Relaxed structures from a DFT study of interstitial H near the interface of amorphous HfO2 on amorphous In2O3

They can include metastable forms and reference structures, such as a clean host or a free molecule. Learned potentials proposed many of the starting structures, and made any amorphous part.

A periodic cell (HHf40In52O158, charge -1), relaxed in r2SCAN:
251
Lattice="11 0 0 0 11 0 0 0 26.2338" pbc="T T T"
O 7.878 3.846 0.05
O 5.953 9.515 0.122
O 9.556 7.126 0.172
Hf 7.701 8.203 0.151
O 0.15 4.605 0.324
Hf 5.637 5.502 0.345
O 3.972 6.512 0.54
O 1.099 0.829 0.59
In 1.909 5.767 0.566
In 9.903 0.306 0.67
O 7.758 0.998 0.851
O 2.79 3.701 1.005
O 2.868 9.648 1.113
In 5.765 0.342 1.378
In 0.812 2.98 1.466
O 3.832 1.267 1.561
O 6.514 7.21 1.594
In 4.452 8.326 1.569
O 8.681 9.337 1.603
O 9.924 2.086 1.929
In 10.736 8.332 1.895
O 5.636 4.579 2.103
O 1.535 7.256 2.078
In 7.928 2.957 2.228
In 2.155 0.147 2.456
O 6.112 1.975 2.704
In 4.205 3.063 2.723
O 1.003 4.755 2.91
O 8.261 4.869 2.987
O 5.51 9.9 2.958
O 0.204 10.199 2.999
O 1.41 1.965 3.296
In 7.497 9.206 3.3
In 6.418 5.981 3.498
O 4.328 7.346 3.479
In 10.156 5.371 3.673
In 2.362 6.418 3.802
O 10.083 7.508 3.765
In 10.303 1.498 3.953
O 8.258 2.102 4.192
O 3.513 4.496 4.184
O 7.178 7.615 4.484
O 2.672 10.538 4.481
In 6.34 1.011 4.665
O 4.346 1.989 4.673
In 1.597 3.606 4.692
O 10.456 3.463 4.825
In 4.216 8.996 4.872
O 7.852 10.498 4.878
In 0.756 9.562 4.991
O 2.23 8.04 5.263
O 6.407 5.011 5.441
O 1.289 5.592 5.579
O 10.701 0.464 5.681
In 8.285 3.623 5.667
O 9.223 5.525 5.691
In 8.937 7.55 5.668
In 4.782 3.708 5.859
In 3.19 0.832 6.147
O 5.091 10.643 6.117
O 6.669 2.409 6.31
O 1.836 2.537 6.455
O 10.349 8.913 6.478
In 8.961 10.566 6.649
O 4.582 7.885 6.678
In 10.772 4.953 7.01
In 2.62 6.738 7.012
In 5.996 6.321 7.191
O 7.545 7.9 7.195
O 4.158 5.172 7.277
In 0.319 1.587 7.541
O 4.191 2.298 7.498
O 9.63 3.133 7.467
O 1.865 10.884 7.633
In 5.708 9.317 7.884
In 5.99 1.372 7.965
O 7.385 10.758 8.094
O 1.553 5.018 8.162
O 10.059 6.461 8.301
O 10.095 0.118 8.396
In 2.956 3.601 8.56
O 7.283 5.131 8.616
O 1.683 7.71 8.591
In 0.369 9.301 8.561
O 4.691 10.924 9.048
In 8.254 7.179 9.09
O 5.937 7.627 9.135
O 1.485 2.164 9.383
In 8.708 3.521 9.377
In 2.646 0.342 9.623
O 6.612 2.368 9.692
In 0.672 6.1 9.7
O 9.56 8.86 9.696
In 8.613 10.81 9.992
O 10.428 4.419 10.077
O 4.032 4.174 10.209
In 6.025 4.469 10.195
O 1.308 9.996 10.472
O 9.338 1.815 10.657
In 5.552 0.802 10.919
O 6.655 9.991 10.908
In 0.353 2.883 11.096
O 7.914 7.314 11.198
In 5.664 7.998 11.18
O 7.822 4.264 11.336
O 3.564 7.427 11.27
O 3.57 1.108 11.386
O 0.471 7.145 11.469
O 1.679 4.69 11.592
O 5.724 5.892 11.752
In 9.694 8.272 11.797
In 1.995 8.609 11.855
In 3.646 5.412 11.959
O 9.032 10.289 12.062
In 8.268 2.575 12.435
O 6.714 1.188 12.553
In 7.667 5.871 12.74
O 0.947 1.591 12.759
O 10.22 3.672 12.91
In 0.21 5.501 12.932
In 3.02 2.256 13.053
O 4.457 3.696 13.133
O 5.819 8.645 13.229
In 7.186 10.234 13.204
In 10.512 0.016 13.278
O 0.188 9.052 13.303
O 9.501 6.794 13.41
O 3.107 9.07 13.568
O 9.255 1.554 14.027
O 7.197 3.5 14.193
O 3.969 6.08 14.18
O 1.608 3.905 14.258
O 3.639 1.019 14.618
Hf 0.109 2.655 14.608
O 6.709 6.033 14.58
O 0.77 6.418 14.746
Hf 4.51 8.085 14.72
O 8.689 9.248 14.681
Hf 5.391 4.328 14.8
In 2.227 10.437 14.822
O 0.485 0.546 15.148
Hf 10.426 8.021 15.098
O 6.881 0.351 15.154
Hf 2.419 5.498 15.522
Hf 7.925 2.207 15.608
O 9.675 3.639 15.662
O 1.189 8.819 15.706
O 3.588 3.854 15.947
O 6.131 8.415 15.895
O 3.835 9.757 16.104
Hf 4.915 0.623 16.189
O 5.887 2.6 16.27
O 9.231 6.53 16.273
Hf 7.142 6.831 16.431
O 3.331 7.168 16.355
Hf 8.078 10.077 16.46
O 9.128 0.833 16.589
O 0.869 2.453 16.623
O 5.694 5.362 16.707
O 10.045 9.37 16.869
Hf 9.398 4.74 17.29
Hf 0.064 0.768 17.393
O 1.727 5.053 17.38
Hf 2.257 8.523 17.358
O 8.036 3.229 17.474
O 6.25 10.729 17.476
O 3.647 1.177 17.632
Hf 2.559 3.116 17.642
O 7.846 8.363 17.76
O 1.505 10.421 17.852
Hf 6.231 3.977 17.982
O 0.657 7.476 18.131
O 7.647 5.608 18.232
O 4.383 3.475 18.549
O 10.596 4.453 18.816
Hf 9.909 8.609 18.766
O 8.499 10.378 18.779
O 1.46 1.656 18.965
O 10.052 1.568 19.052
Hf 6.585 9.63 19.07
O 3.083 8.992 19.227
Hf 2.877 0.137 19.34
O 5.831 7.794 19.336
Hf 1.213 5.811 19.362
O 2.099 3.866 19.642
O 3.184 6.172 19.616
O 4.914 10.636 19.849
O 9.1 7.148 19.872
O 6.161 4.435 20.075
Hf 0.217 2.921 20.153
Hf 7.17 6.373 20.177
O 10.509 9.871 20.218
Hf 8.924 0.574 20.408
Hf 4.06 3.711 20.51
Hf 4.044 7.633 20.482
O 7.17 1.756 20.56
O 3.674 1.704 20.688
O 0.56 7.369 20.66
O 7.202 10.183 20.965
O 0.29 4.891 21.213
O 1.921 10.772 21.22
O 8.431 5.105 21.286
Hf 5.517 0.77 21.393
O 9.531 2.49 21.365
O 5.503 6.603 21.488
Hf 0.888 9.077 21.682
Hf 7.414 3.462 21.776
Hf 9.925 6.494 21.819
O 7.815 7.56 21.928
O 1.071 2.467 22.024
O 3.162 4.703 22.015
O 2.829 8.045 22.029
O 5.322 2.867 22.096
O 9.306 0.107 22.375
O 10.05 8.513 22.576
O 4.252 10.963 22.713
Hf 8.078 9.466 22.777
Hf 2.424 1.045 22.865
Hf 1.292 4.431 23.067
O 6.498 4.733 23.204
O 0.66 6.454 23.248
O 6.768 0.218 23.263
H 7.332 1.034 23.264
Hf 10.176 1.789 23.328
Hf 6.528 6.758 23.352
O 7.965 2.474 23.45
Hf 4.453 4.371 23.615
O 6.19 8.813 23.57
O 2.985 2.809 23.846
O 9.193 6.341 23.836
O 1.198 9.077 23.762
O 0.764 0.64 23.868
O 10.606 3.715 23.947
O 4.6 6.407 23.945
Hf 2.67 7.305 23.979
O 2.525 5.231 24.529
Hf 5.05 10.275 24.509
Hf 10.513 7.941 24.631
O 8.615 9.036 24.725
O 3.155 0.401 24.883
O 3.587 8.908 24.851
O 9.333 1.313 25.134
Hf 7.446 2.106 25.394
In 9.487 5.003 25.445
O 6.928 6.568 25.387
O 5.591 1.146 25.493
O 5.083 3.855 25.499
O 1.359 7.482 25.591
Hf 1.836 10.017 25.613
In 3.569 2.234 25.885
O 10.88 9.517 26.2

A periodic cell (HHf40In52O158, charge -1), relaxed in r2SCAN:
251
Lattice="11 0 0 0 11 0 0 0 26.2338" pbc="T T T"
O 10.898 9.498 -0.002
O 5.907 9.526 0.138
Hf 7.699 8.201 0.211
Hf 5.369 5.821 0.288
O 9.523 7.202 0.277
O 10.882 4.586 0.379
O 1.086 0.893 0.51
O 3.679 6.71 0.543
In 9.875 0.227 0.698
O 7.765 0.789 0.715
In 1.665 5.764 0.793
O 2.689 3.738 0.911
O 2.782 9.759 1.082
In 5.735 0.39 1.336
In 0.729 2.936 1.35
O 3.777 1.328 1.571
O 6.304 7.294 1.571
In 4.306 8.46 1.63
O 8.624 9.317 1.697
O 9.859 2.04 1.858
In 10.661 8.376 1.933
In 7.904 2.954 2.004
O 5.454 4.732 1.973
O 1.487 7.406 2.175
In 2.102 0.207 2.444
O 6.094 2.069 2.573
In 4.175 3.145 2.653
O 0.978 4.853 2.819
O 8.191 4.885 2.798
O 5.443 10.025 2.988
O 0.112 10.301 2.998
O 1.33 2.022 3.224
In 7.382 9.256 3.344
In 6.388 5.966 3.423
O 4.233 7.456 3.515
In 10.063 5.368 3.564
O 10.065 7.493 3.785
In 10.229 1.504 3.902
In 2.301 6.509 3.864
O 8.198 2.164 4.084
O 3.464 4.534 4.147
O 7.157 7.587 4.431
O 2.604 10.591 4.468
In 6.309 1.082 4.58
O 4.337 2.027 4.609
In 1.551 3.64 4.619
O 10.416 3.498 4.712
In 4.141 9.056 4.929
O 7.793 10.562 4.884
In 0.7 9.632 5
O 2.164 8.112 5.348
O 6.371 5.018 5.381
In 8.254 3.62 5.623
O 9.182 5.516 5.633
O 1.281 5.604 5.569
In 8.916 7.549 5.641
O 10.634 0.517 5.669
In 4.736 3.74 5.818
In 3.159 0.884 6.122
O 5.033 10.68 6.131
O 6.647 2.416 6.276
O 1.792 2.562 6.388
O 10.295 8.947 6.467
O 4.557 7.905 6.699
In 8.916 10.592 6.651
In 10.747 4.974 6.962
In 2.601 6.762 7.041
In 5.987 6.332 7.157
O 7.521 7.905 7.161
O 4.143 5.196 7.26
O 9.622 3.153 7.43
In 0.3 1.611 7.524
O 4.161 2.336 7.465
O 1.836 10.916 7.622
In 5.958 1.387 7.933
In 5.678 9.336 7.899
O 1.528 5.037 8.145
O 7.354 10.768 8.097
O 10.025 6.46 8.266
O 10.071 0.143 8.391
In 2.946 3.634 8.559
O 7.272 5.14 8.599
O 1.646 7.731 8.607
In 0.351 9.337 8.557
O 4.673 10.952 9.048
In 8.231 7.197 9.072
O 5.947 7.644 9.134
O 1.478 2.188 9.367
In 8.708 3.523 9.364
In 2.632 0.366 9.624
O 6.604 2.373 9.664
In 0.625 6.114 9.676
O 9.553 8.864 9.69
In 8.6 10.814 9.998
O 10.422 4.421 10.085
O 4.035 4.188 10.2
In 6.03 4.473 10.186
O 1.307 10.008 10.477
O 9.338 1.818 10.655
In 5.555 0.818 10.916
O 6.652 9.998 10.905
In 0.36 2.886 11.102
O 7.923 7.31 11.192
In 5.67 7.998 11.184
O 7.823 4.254 11.335
O 3.573 7.418 11.258
O 3.571 1.125 11.386
O 0.476 7.138 11.461
O 1.69 4.669 11.611
O 5.732 5.891 11.748
In 9.702 8.262 11.799
In 2.007 8.602 11.841
In 3.657 5.402 11.967
O 9.04 10.274 12.07
In 8.287 2.572 12.447
O 6.731 1.183 12.547
In 7.676 5.869 12.733
O 0.955 1.577 12.759
O 10.237 3.659 12.924
In 0.219 5.493 12.932
In 3.032 2.248 13.077
O 4.485 3.679 13.136
O 5.841 8.634 13.233
In 7.198 10.231 13.211
O 0.212 9.035 13.316
In 10.534 10.999 13.275
O 9.516 6.783 13.411
O 3.123 9.031 13.566
O 9.278 1.532 14.034
O 7.227 3.466 14.209
O 3.988 6.059 14.181
O 1.64 3.865 14.271
O 3.657 0.985 14.624
Hf 0.133 2.627 14.62
O 6.734 6.001 14.582
O 0.793 6.39 14.748
Hf 4.533 8.058 14.727
O 8.72 9.216 14.705
Hf 5.424 4.296 14.807
In 2.249 10.392 14.83
Hf 10.458 8.001 15.114
O 6.91 0.317 15.162
O 0.51 0.508 15.151
Hf 2.445 5.473 15.528
Hf 7.956 2.171 15.624
O 9.707 3.608 15.682
O 1.221 8.781 15.746
O 6.162 8.378 15.896
O 3.623 3.83 15.953
O 3.865 9.719 16.103
Hf 4.942 0.588 16.193
O 5.92 2.565 16.278
O 9.265 6.506 16.287
Hf 7.175 6.801 16.439
O 3.363 7.137 16.364
Hf 8.097 10.035 16.48
O 9.154 0.791 16.604
O 0.911 2.406 16.632
O 5.728 5.331 16.716
O 10.073 9.35 16.907
Hf 9.424 4.713 17.307
Hf 0.108 0.708 17.39
O 1.762 5.026 17.387
Hf 2.309 8.487 17.401
O 8.067 3.199 17.491
O 6.266 10.672 17.483
O 3.681 1.13 17.635
Hf 2.597 3.083 17.64
O 7.855 8.328 17.783
O 1.552 10.372 17.894
Hf 6.269 3.951 17.997
O 0.694 7.456 18.173
O 7.672 5.585 18.256
O 4.433 3.391 18.554
O 10.641 4.408 18.807
Hf 9.934 8.574 18.799
O 8.507 10.336 18.825
O 10.115 1.51 19.036
O 1.53 1.62 18.977
Hf 6.598 9.622 19.115
O 3.195 8.973 19.255
Hf 2.947 0.1 19.372
Hf 1.246 5.786 19.381
O 5.863 7.79 19.458
O 2.165 3.846 19.637
O 3.196 6.202 19.625
O 9.123 7.103 19.89
O 4.995 10.699 19.879
Hf 0.282 2.878 20.127
O 6.164 4.426 20.082
Hf 7.177 6.344 20.221
O 10.533 9.826 20.254
Hf 8.986 0.545 20.421
Hf 4.126 3.625 20.507
O 7.258 1.751 20.589
Hf 4.059 7.598 20.589
O 0.581 7.352 20.71
O 3.695 1.658 20.791
O 7.207 10.198 21.045
O 0.328 4.862 21.19
O 1.975 10.684 21.229
O 9.645 2.424 21.341
O 8.454 5.074 21.313
Hf 5.656 0.728 21.497
O 5.509 6.546 21.605
Hf 7.49 3.421 21.841
Hf 9.931 6.481 21.837
Hf 0.888 9.036 21.762
O 7.84 7.548 21.95
O 1.152 2.431 22.009
O 3.246 4.678 21.973
O 5.416 2.811 22.125
O 2.827 7.955 22.142
O 9.37 0.06 22.367
O 10.04 8.465 22.644
O 4.317 10.87 22.694
Hf 2.554 1.021 22.797
Hf 8.075 9.492 22.849
Hf 1.334 4.419 23.028
Hf 10.309 1.711 23.271
O 6.521 4.689 23.259
O 0.582 6.358 23.282
Hf 6.648 6.715 23.428
O 6.842 0.225 23.502
O 8.274 2.67 23.494
Hf 4.473 4.389 23.567
O 6.187 8.741 23.601
O 0.892 0.512 23.791
O 3.11 2.784 23.831
O 9.09 6.239 23.869
O 1.169 8.944 23.857
O 10.783 3.59 24.002
Hf 2.665 7.265 24.135
O 4.712 6.356 24.219
O 2.598 5.18 24.442
Hf 5.068 10.238 24.531
Hf 10.466 7.824 24.72
O 3.192 0.399 24.823
O 8.585 8.988 24.777
O 3.539 8.912 24.907
O 9.48 1.026 25.015
Hf 7.532 1.563 25.042
In 9.328 4.656 25.255
O 5.512 1.157 25.525
O 6.977 6.532 25.477
Hf 1.786 10.111 25.528
O 5.133 3.902 25.576
O 1.242 7.273 25.633
H 6.096 3.637 25.695
In 3.505 2.203 25.878
O 7.74 3.454 26.059

A periodic cell (HHf40In52O158, charge +1), relaxed in HSE06:
251
Lattice="11 0 0 0 11 0 0 0 26.2338" pbc="T T T"
O 10.869 9.521 0.023
O 7.901 3.824 0.071
O 9.532 7.126 0.222
Hf 7.72 8.165 0.192
O 5.851 9.492 0.262
O 0.134 4.57 0.37
Hf 5.64 5.489 0.362
In 1.883 5.734 0.538
O 3.947 6.462 0.533
In 9.899 0.314 0.645
O 1.087 0.84 0.618
O 7.767 0.994 0.867
O 2.789 3.683 1.022
O 2.817 9.67 1.133
In 5.767 0.363 1.414
In 4.354 8.299 1.436
In 0.824 2.957 1.488
O 3.835 1.277 1.595
O 6.529 7.162 1.614
O 8.667 9.325 1.661
In 10.742 8.329 1.918
O 9.954 2.033 1.959
O 5.622 4.621 2.145
O 1.505 7.205 2.071
In 7.978 2.892 2.22
In 2.149 0.154 2.472
O 6.126 2.037 2.696
In 4.218 3.087 2.725
O 1.016 4.727 2.934
O 8.329 4.781 3.019
O 0.25 10.148 3.064
O 5.671 10.19 3.211
O 1.415 1.956 3.326
O 4.242 7.558 3.398
In 7.524 9.225 3.353
In 6.581 5.936 3.468
In 10.202 5.348 3.698
In 2.375 6.45 3.791
O 10.075 7.458 3.764
In 10.335 1.492 3.981
O 8.286 2.042 4.187
O 3.512 4.533 4.184
O 7.22 7.593 4.469
O 2.683 10.566 4.52
In 6.333 0.96 4.612
O 4.351 2.031 4.671
In 1.613 3.622 4.701
O 10.47 3.443 4.841
In 4.217 9.056 4.878
O 7.9 10.469 4.95
In 0.795 9.58 5.038
O 2.241 8.043 5.283
O 6.436 5.02 5.432
In 8.316 3.584 5.635
O 1.279 5.6 5.575
O 10.724 0.458 5.701
O 9.241 5.494 5.704
In 8.97 7.517 5.666
In 4.814 3.738 5.832
In 3.209 0.883 6.146
O 5.09 10.695 6.149
O 6.68 2.394 6.253
O 1.83 2.542 6.453
O 10.36 8.901 6.462
O 4.628 7.937 6.651
In 8.999 10.552 6.671
In 10.774 4.941 7.039
In 2.62 6.736 6.998
O 4.178 5.223 7.222
In 6.011 6.351 7.173
O 7.588 7.864 7.187
O 4.213 2.358 7.472
O 9.63 3.115 7.457
In 0.343 1.573 7.551
O 1.896 10.906 7.618
In 5.996 1.379 7.905
In 5.727 9.343 7.889
O 1.575 5.018 8.146
O 7.403 10.771 8.065
O 10.079 6.445 8.321
O 10.126 0.1 8.394
In 2.964 3.606 8.557
O 7.274 5.139 8.61
O 1.671 7.689 8.557
In 0.381 9.28 8.595
O 4.71 10.955 9
In 8.275 7.166 9.084
O 5.946 7.658 9.108
O 1.512 2.159 9.374
In 8.701 3.499 9.368
In 2.67 0.341 9.603
O 6.614 2.373 9.628
In 0.697 6.065 9.716
O 9.568 8.863 9.686
O 10.458 4.354 9.982
In 8.621 10.797 9.996
O 4.047 4.207 10.17
In 6.035 4.471 10.183
O 1.381 9.965 10.428
O 9.316 1.802 10.628
O 6.682 9.994 10.819
In 5.592 0.789 10.87
In 0.358 2.892 11.094
O 7.928 7.302 11.169
In 5.675 7.992 11.161
O 3.622 1.111 11.326
O 7.826 4.252 11.31
O 3.572 7.43 11.271
O 0.46 7.159 11.441
O 1.662 4.747 11.532
O 5.734 5.891 11.721
In 9.691 8.271 11.799
In 3.649 5.417 11.945
In 1.994 8.596 11.861
O 9.037 10.283 12.054
In 8.271 2.574 12.426
O 6.741 1.165 12.498
O 0.975 1.609 12.731
In 7.67 5.869 12.719
O 10.228 3.684 12.862
In 0.225 5.511 12.945
In 3.06 2.198 13.016
O 4.408 3.705 13.107
O 5.81 8.688 13.172
In 7.195 10.241 13.213
In 10.485 0.004 13.322
O 0.189 9.063 13.276
O 9.499 6.79 13.381
O 3.096 9.1 13.546
O 9.269 1.573 14.005
O 7.171 3.464 14.159
O 1.563 3.978 14.24
O 3.972 6.093 14.162
O 3.648 1.015 14.6
Hf 0.115 2.676 14.588
O 6.725 6.002 14.552
O 0.775 6.463 14.728
Hf 4.497 8.108 14.699
O 8.714 9.292 14.655
Hf 5.383 4.329 14.782
In 2.234 10.448 14.827
O 6.887 0.36 15.142
O 0.505 0.572 15.122
Hf 10.424 8.033 15.097
Hf 2.417 5.519 15.512
Hf 7.926 2.215 15.599
O 9.664 3.64 15.643
O 1.173 8.858 15.702
O 6.145 8.41 15.826
O 3.578 3.871 15.926
O 3.84 9.771 16.084
Hf 4.918 0.631 16.192
O 5.887 2.608 16.261
O 9.215 6.526 16.257
O 3.314 7.209 16.317
Hf 7.137 6.831 16.412
Hf 8.079 10.081 16.458
O 9.136 0.834 16.576
O 0.871 2.475 16.602
O 5.697 5.358 16.675
O 10.016 9.331 16.866
Hf 9.386 4.741 17.279
Hf 0.068 0.805 17.394
O 1.737 5.073 17.374
Hf 2.237 8.544 17.354
O 8.025 3.241 17.457
O 6.252 10.728 17.464
O 3.641 1.183 17.625
Hf 2.557 3.138 17.634
O 7.808 8.37 17.748
O 1.484 10.437 17.858
Hf 6.222 3.987 17.971
O 0.649 7.49 18.13
O 7.631 5.614 18.226
O 4.377 3.484 18.548
O 10.593 4.461 18.801
Hf 9.893 8.615 18.781
O 8.495 10.374 18.782
O 1.461 1.683 18.948
O 10.056 1.566 19.058
Hf 6.579 9.639 19.073
O 3.085 9.019 19.208
Hf 2.872 0.155 19.34
Hf 1.202 5.824 19.355
O 5.82 7.813 19.358
O 2.094 3.884 19.64
O 3.158 6.208 19.621
O 9.053 7.179 19.894
O 4.915 10.651 19.86
Hf 0.21 2.934 20.149
O 6.149 4.441 20.074
Hf 7.147 6.38 20.189
O 10.488 9.88 20.239
Hf 8.929 0.567 20.422
Hf 4.052 3.712 20.509
Hf 4.021 7.665 20.481
O 7.169 1.756 20.595
O 3.667 1.705 20.706
O 0.511 7.387 20.65
O 7.206 10.18 20.98
O 0.27 4.896 21.207
O 1.911 10.775 21.229
O 8.413 5.115 21.298
Hf 5.518 0.774 21.405
O 9.543 2.473 21.372
O 5.476 6.628 21.491
Hf 0.862 9.084 21.694
Hf 7.391 3.476 21.79
Hf 9.908 6.504 21.826
O 1.066 2.474 22.032
O 3.155 4.691 22.023
O 7.796 7.55 21.986
O 2.799 8.071 22.031
O 5.313 2.877 22.1
O 9.297 0.104 22.397
O 10.03 8.51 22.605
O 4.252 10.978 22.746
Hf 8.064 9.469 22.804
Hf 2.424 1.059 22.86
Hf 1.282 4.439 23.049
O 6.466 4.755 23.213
O 0.685 6.47 23.211
O 6.764 0.234 23.282
H 7.345 1.03 23.254
Hf 10.179 1.79 23.324
Hf 6.45 6.781 23.358
O 7.969 2.499 23.465
Hf 4.428 4.367 23.625
O 6.175 8.838 23.627
O 1.167 9.076 23.793
O 0.775 0.644 23.883
O 2.998 2.801 23.866
O 9.261 6.324 23.89
O 4.543 6.413 23.941
O 10.619 3.707 23.965
Hf 2.623 7.307 23.976
O 2.494 5.222 24.534
Hf 5.017 10.286 24.533
Hf 10.492 7.929 24.65
O 8.598 9.027 24.765
O 3.153 0.418 24.914
O 3.546 8.917 24.891
O 9.324 1.311 25.135
Hf 7.444 2.098 25.39
In 9.511 4.957 25.447
O 6.887 6.584 25.393
O 5.6 1.119 25.536
O 5.089 3.842 25.515
O 1.314 7.44 25.597
Hf 1.804 10.057 25.601
In 3.583 2.236 25.902

A periodic cell (HHf40In52O158, charge +1), relaxed in HSE06:
251
Lattice="11 0 0 0 11 0 0 0 26.2338" pbc="T T T"
O 10.874 9.523 0.028
O 7.906 3.827 0.077
O 9.538 7.128 0.228
Hf 7.724 8.167 0.197
O 5.856 9.493 0.267
O 0.14 4.572 0.376
Hf 5.646 5.49 0.368
In 1.889 5.735 0.543
O 3.953 6.463 0.538
O 1.093 0.841 0.623
In 9.905 0.317 0.651
O 7.772 0.997 0.872
O 2.795 3.684 1.028
O 2.823 9.671 1.139
In 5.772 0.364 1.42
In 4.36 8.3 1.441
In 0.83 2.958 1.493
O 3.84 1.279 1.6
O 6.534 7.162 1.62
O 8.672 9.327 1.666
In 10.747 8.33 1.923
O 9.959 2.035 1.965
O 1.51 7.206 2.076
In 7.983 2.893 2.227
O 5.627 4.622 2.151
In 2.154 0.155 2.477
O 6.131 2.038 2.702
In 4.223 3.088 2.731
O 1.021 4.728 2.94
O 8.335 4.782 3.026
O 0.255 10.15 3.069
O 5.676 10.192 3.217
O 1.42 1.958 3.332
O 4.247 7.559 3.403
In 7.529 9.226 3.358
In 6.586 5.938 3.474
In 10.207 5.35 3.704
In 2.38 6.451 3.796
O 10.08 7.459 3.77
In 10.341 1.493 3.986
O 8.292 2.042 4.193
O 3.517 4.535 4.189
O 7.225 7.594 4.474
O 2.689 10.567 4.525
In 6.338 0.961 4.618
O 4.356 2.032 4.676
In 1.619 3.624 4.707
O 10.476 3.444 4.846
In 4.222 9.057 4.883
In 0.8 9.581 5.043
O 7.905 10.47 4.955
O 2.246 8.043 5.288
O 6.441 5.021 5.438
In 8.321 3.585 5.64
O 1.284 5.601 5.58
O 10.729 0.459 5.706
O 9.246 5.495 5.71
In 8.975 7.519 5.672
In 4.819 3.739 5.838
In 3.214 0.884 6.152
O 5.095 10.696 6.154
O 6.685 2.395 6.258
O 1.835 2.543 6.459
O 10.365 8.902 6.467
O 4.633 7.938 6.656
In 9.004 10.553 6.677
In 10.78 4.942 7.045
In 2.625 6.737 7.003
O 4.183 5.224 7.228
In 6.016 6.352 7.179
O 7.593 7.865 7.192
O 4.218 2.36 7.477
O 9.635 3.115 7.462
In 0.348 1.574 7.557
O 1.901 10.907 7.623
In 6.002 1.38 7.91
In 5.732 9.344 7.894
O 7.408 10.772 8.07
O 1.58 5.019 8.151
O 10.084 6.447 8.326
O 10.131 0.101 8.4
In 2.969 3.607 8.562
O 7.28 5.141 8.615
O 1.677 7.69 8.562
In 0.386 9.28 8.6
O 4.715 10.956 9.005
In 8.28 7.167 9.089
O 5.95 7.658 9.113
O 1.517 2.159 9.379
In 8.706 3.5 9.374
In 2.675 0.342 9.608
O 6.619 2.374 9.633
In 0.703 6.066 9.722
O 9.573 8.864 9.691
O 10.462 4.355 9.986
In 8.626 10.798 10.001
O 4.052 4.208 10.175
In 6.039 4.472 10.188
O 1.386 9.966 10.432
O 9.321 1.803 10.633
O 6.687 9.995 10.824
In 5.597 0.79 10.875
In 0.362 2.893 11.099
O 7.933 7.303 11.174
In 5.68 7.993 11.166
O 3.627 1.111 11.331
O 7.83 4.253 11.315
O 3.577 7.431 11.277
O 0.465 7.161 11.447
O 1.667 4.748 11.536
O 5.738 5.892 11.726
In 9.695 8.273 11.804
In 1.999 8.598 11.866
In 3.654 5.418 11.95
O 9.042 10.284 12.06
In 8.275 2.575 12.431
O 6.746 1.166 12.503
O 0.98 1.61 12.736
In 7.675 5.87 12.724
O 10.233 3.685 12.867
In 3.065 2.199 13.021
In 0.229 5.513 12.95
O 4.412 3.707 13.113
O 5.815 8.689 13.177
In 7.2 10.242 13.218
In 10.49 0.005 13.327
O 0.193 9.064 13.282
O 9.503 6.791 13.387
O 3.101 9.102 13.551
O 9.274 1.575 14.01
O 7.176 3.465 14.164
O 1.567 3.98 14.245
O 3.977 6.094 14.167
O 3.653 1.017 14.606
Hf 0.119 2.677 14.594
O 6.73 6.004 14.557
O 0.779 6.464 14.733
Hf 4.501 8.109 14.704
O 8.718 9.293 14.66
Hf 5.387 4.331 14.787
In 2.239 10.45 14.832
O 6.892 0.362 15.147
O 0.51 0.573 15.128
Hf 10.429 8.035 15.102
Hf 2.422 5.521 15.517
Hf 7.931 2.217 15.605
O 9.669 3.642 15.648
O 1.177 8.86 15.707
O 6.149 8.411 15.831
O 3.583 3.873 15.931
O 3.845 9.773 16.089
Hf 4.923 0.633 16.197
O 5.892 2.61 16.266
O 9.22 6.528 16.262
O 3.319 7.21 16.322
Hf 7.142 6.833 16.417
Hf 8.084 10.083 16.464
O 9.141 0.836 16.581
O 0.876 2.477 16.607
O 5.702 5.359 16.68
O 10.021 9.332 16.872
Hf 9.391 4.743 17.284
Hf 0.073 0.807 17.4
O 1.741 5.075 17.38
Hf 2.243 8.546 17.359
O 8.03 3.243 17.462
O 6.256 10.729 17.469
O 3.645 1.185 17.63
Hf 2.562 3.14 17.639
O 7.813 8.372 17.754
O 1.488 10.438 17.864
Hf 6.227 3.989 17.977
O 0.654 7.492 18.135
O 7.635 5.616 18.231
O 4.381 3.486 18.553
O 10.598 4.463 18.806
Hf 9.898 8.617 18.786
O 8.5 10.376 18.787
O 1.465 1.685 18.953
O 10.06 1.568 19.064
Hf 6.584 9.641 19.078
O 3.09 9.021 19.213
Hf 2.877 0.157 19.345
Hf 1.207 5.826 19.36
O 5.825 7.815 19.363
O 2.099 3.885 19.646
O 3.163 6.21 19.626
O 9.058 7.181 19.899
O 4.92 10.653 19.865
O 6.153 4.443 20.08
Hf 0.214 2.936 20.154
Hf 7.152 6.382 20.194
O 10.493 9.882 20.244
Hf 8.934 0.568 20.427
Hf 4.057 3.714 20.514
Hf 4.026 7.667 20.486
O 7.174 1.758 20.601
O 3.672 1.707 20.712
O 0.516 7.389 20.656
O 7.211 10.181 20.985
O 0.275 4.898 21.213
O 1.915 10.777 21.235
O 8.418 5.117 21.303
Hf 5.522 0.776 21.411
O 9.547 2.475 21.378
O 5.481 6.63 21.496
Hf 0.867 9.085 21.7
Hf 7.396 3.478 21.796
Hf 9.913 6.506 21.832
O 1.071 2.476 22.038
O 3.16 4.693 22.029
O 7.801 7.551 21.991
O 2.804 8.073 22.037
O 5.318 2.878 22.105
O 9.302 0.106 22.403
O 10.035 8.512 22.611
Hf 8.069 9.47 22.81
O 4.256 10.979 22.751
Hf 2.429 1.061 22.865
Hf 1.287 4.441 23.055
O 6.471 4.757 23.219
O 0.691 6.472 23.216
O 6.769 0.235 23.287
H 7.348 1.032 23.261
Hf 10.183 1.792 23.329
Hf 6.454 6.783 23.363
O 7.973 2.5 23.471
Hf 4.434 4.369 23.63
O 6.18 8.839 23.633
O 1.172 9.078 23.799
O 0.779 0.646 23.889
O 3.004 2.803 23.872
O 9.266 6.326 23.896
O 4.548 6.414 23.947
O 10.624 3.709 23.971
Hf 2.628 7.309 23.981
O 2.499 5.223 24.539
Hf 5.022 10.288 24.539
Hf 10.497 7.931 24.655
O 8.604 9.029 24.771
O 3.158 0.419 24.919
O 3.551 8.919 24.897
O 9.328 1.314 25.141
Hf 7.449 2.101 25.396
O 6.892 6.586 25.398
O 5.605 1.121 25.541
O 5.095 3.844 25.52
In 9.516 4.959 25.453
O 1.319 7.443 25.603
Hf 1.809 10.058 25.607
In 3.588 2.238 25.907
